Relaxed structures: Fm-3m Pt(111) on P63/mmc Hf(10-11)

8 cells of Pt(111) on 3 of Hf(10-11), with [21-3] along [1-10-1]; the film is strained by +2.9% and −0.9% in the plane and −1.2% along its normal. The learned potential PET-MAD placed the film on the substrate, for up to three pairs of terminations. DFT then relaxed up to 6 Å on each side of the interface, with the rest of the substrate held and the rest of the film rigid, and the same atoms of each slab alone.

The interface (Hf30Pt48), relaxed in r2SCAN+rVV10:
78
Lattice="-4.7741 -5.7287 0 4.7741 -5.7287 0 0 0 38.4" pbc="T T F"
Hf 0.001 -10.298 7.54
Hf -1.591 -4.57 7.54
Hf 1.592 -4.57 7.54
Hf -3.187 -7.151 7.908
Hf -0.004 -7.151 7.908
Hf 3.179 -7.151 7.908
Hf -1.589 -9.029 9.791
Hf 1.594 -9.029 9.791
Hf 0.003 -3.3 9.791
Hf -1.594 -5.935 10.265
Hf 1.588 -5.935 10.265
Hf -0.003 -0.206 10.265
Hf 0 -7.722 12.278
Hf -1.591 -1.994 12.278
Hf 1.591 -1.994 12.278
Hf -3.183 -4.637 12.681
Hf 0 -4.637 12.681
Hf 3.183 -4.637 12.681
Hf -1.563 -6.375 14.71
Hf 1.572 -6.373 14.697
Hf 0 -0.69 14.761
Hf 0.006 -9.073 15.055
Hf -1.591 -3.304 15.069
Hf 1.603 -3.294 15.078
Hf -3.202 -5.046 17.162
Hf 3.223 -5.045 17.167
Hf -0.001 -5.083 17.317
Hf -1.575 -7.698 17.42
Hf 1.597 -7.692 17.381
Hf -0.007 -2.148 17.592
Pt 0.042 -9.343 19.027
Pt 0.06 -6.712 19.515
Pt -2.201 -5.223 19.507
Pt 2.321 -5.197 19.542
Pt 0.078 -0.512 19.517
Pt -2.539 -8.045 19.707
Pt 2.592 -8.036 19.667
Pt 0.05 -3.797 19.665
Pt 1.629 -9.496 21.782
Pt -0.757 -8.094 21.847
Pt 1.631 -6.659 21.897
Pt -3.151 -6.563 21.899
Pt -0.75 -5.227 21.925
Pt 3.987 -5.142 21.869
Pt 1.616 -3.79 21.943
Pt -0.708 -2.284 21.942
Pt -1.525 -9.482 24.136
Pt 0.862 -8.08 24.11
Pt -1.524 -6.641 24.136
Pt 3.252 -6.61 24.141
Pt -3.911 -5.171 24.113
Pt -1.532 -3.763 24.121
Pt 0.863 -5.212 24.155
Pt 0.866 -2.314 24.154
Pt 0.09 -9.49 26.338
Pt -2.297 -8.058 26.338
Pt 2.477 -8.058 26.338
Pt 0.09 -6.626 26.338
Pt -2.297 -5.194 26.338
Pt 2.477 -5.194 26.338
Pt 0.09 -3.762 26.338
Pt 0.09 -0.897 26.338
Pt -0.687 -8.057 28.557
Pt -3.074 -6.625 28.557
Pt 1.7 -6.625 28.557
Pt -0.687 -5.192 28.557
Pt 4.087 -5.192 28.557
Pt -3.074 -3.76 28.557
Pt 1.7 -3.76 28.557
Pt -0.687 -2.328 28.557
Pt -1.466 -9.486 30.816
Pt 0.921 -8.054 30.816
Pt -1.466 -6.622 30.816
Pt 3.308 -6.622 30.816
Pt -3.853 -5.189 30.816
Pt 0.921 -5.189 30.816
Pt -1.466 -3.757 30.816
Pt 0.921 -2.325 30.816

The slab of P63/mmc Hf(10-11) alone (Hf30), relaxed in r2SCAN+rVV10:
30
Lattice="-4.7741 -5.7287 0 4.7741 -5.7287 0 0 0 23.04" pbc="T T F"
Hf 0.001 -10.298 6.579
Hf -1.591 -4.57 6.579
Hf 1.592 -4.57 6.579
Hf -3.187 -7.151 6.947
Hf -0.004 -7.151 6.947
Hf 3.179 -7.151 6.947
Hf -1.589 -9.029 8.83
Hf 1.594 -9.029 8.83
Hf 0.003 -3.3 8.83
Hf -1.594 -5.935 9.304
Hf 1.588 -5.935 9.304
Hf -0.003 -0.206 9.304
Hf 0 -7.722 11.318
Hf -1.591 -1.994 11.318
Hf 1.591 -1.994 11.318
Hf -3.183 -4.637 11.72
Hf 0 -4.637 11.72
Hf 3.183 -4.637 11.72
Hf -1.591 -6.38 13.728
Hf 1.591 -6.38 13.728
Hf 0 -0.651 13.728
Hf 0.003 -8.998 14.155
Hf -1.589 -3.269 14.154
Hf 1.594 -3.269 14.154
Hf -3.183 -5.134 16.056
Hf 0 -5.134 16.056
Hf 3.183 -5.134 16.056
Hf -1.588 -7.709 16.456
Hf 1.594 -7.708 16.456
Hf 0.003 -1.98 16.456

The strained slab of Fm-3m Pt(111) alone (Pt48), relaxed in r2SCAN+rVV10:
48
Lattice="-4.7741 -5.7287 0 4.7741 -5.7287 0 0 0 25.6" pbc="T T F"
Pt 0.039 -9.451 7.259
Pt -2.348 -8.02 7.259
Pt 2.426 -8.019 7.258
Pt 0.037 -6.587 7.259
Pt -2.349 -5.154 7.259
Pt 2.425 -5.155 7.259
Pt 0.039 -3.722 7.259
Pt 0.038 -0.858 7.259
Pt -0.714 -8.023 9.505
Pt -3.101 -6.591 9.505
Pt 1.673 -6.591 9.505
Pt -0.714 -5.159 9.505
Pt 4.06 -5.158 9.505
Pt -3.101 -3.726 9.505
Pt 1.673 -3.727 9.505
Pt -0.714 -2.294 9.505
Pt -1.484 -9.457 11.705
Pt 0.903 -8.025 11.705
Pt -1.485 -6.593 11.705
Pt 3.29 -6.593 11.705
Pt -3.872 -5.161 11.705
Pt 0.902 -5.161 11.705
Pt -1.484 -3.728 11.705
Pt 0.903 -2.296 11.705
Pt 0.124 -9.458 13.91
Pt -2.263 -8.026 13.91
Pt 2.511 -8.026 13.91
Pt 0.124 -6.594 13.91
Pt -2.263 -5.162 13.91
Pt 2.511 -5.162 13.91
Pt 0.124 -3.729 13.91
Pt 0.124 -0.865 13.91
Pt -0.652 -8.024 16.129
Pt -3.039 -6.592 16.129
Pt 1.735 -6.592 16.129
Pt -0.652 -5.16 16.129
Pt 4.122 -5.16 16.129
Pt -3.039 -3.728 16.129
Pt 1.735 -3.728 16.129
Pt -0.652 -2.296 16.129
Pt -1.432 -9.454 18.389
Pt 0.955 -8.021 18.389
Pt -1.432 -6.589 18.389
Pt 3.342 -6.589 18.389
Pt -3.819 -5.157 18.389
Pt 0.955 -5.157 18.389
Pt -1.432 -3.725 18.389
Pt 0.955 -2.293 18.389
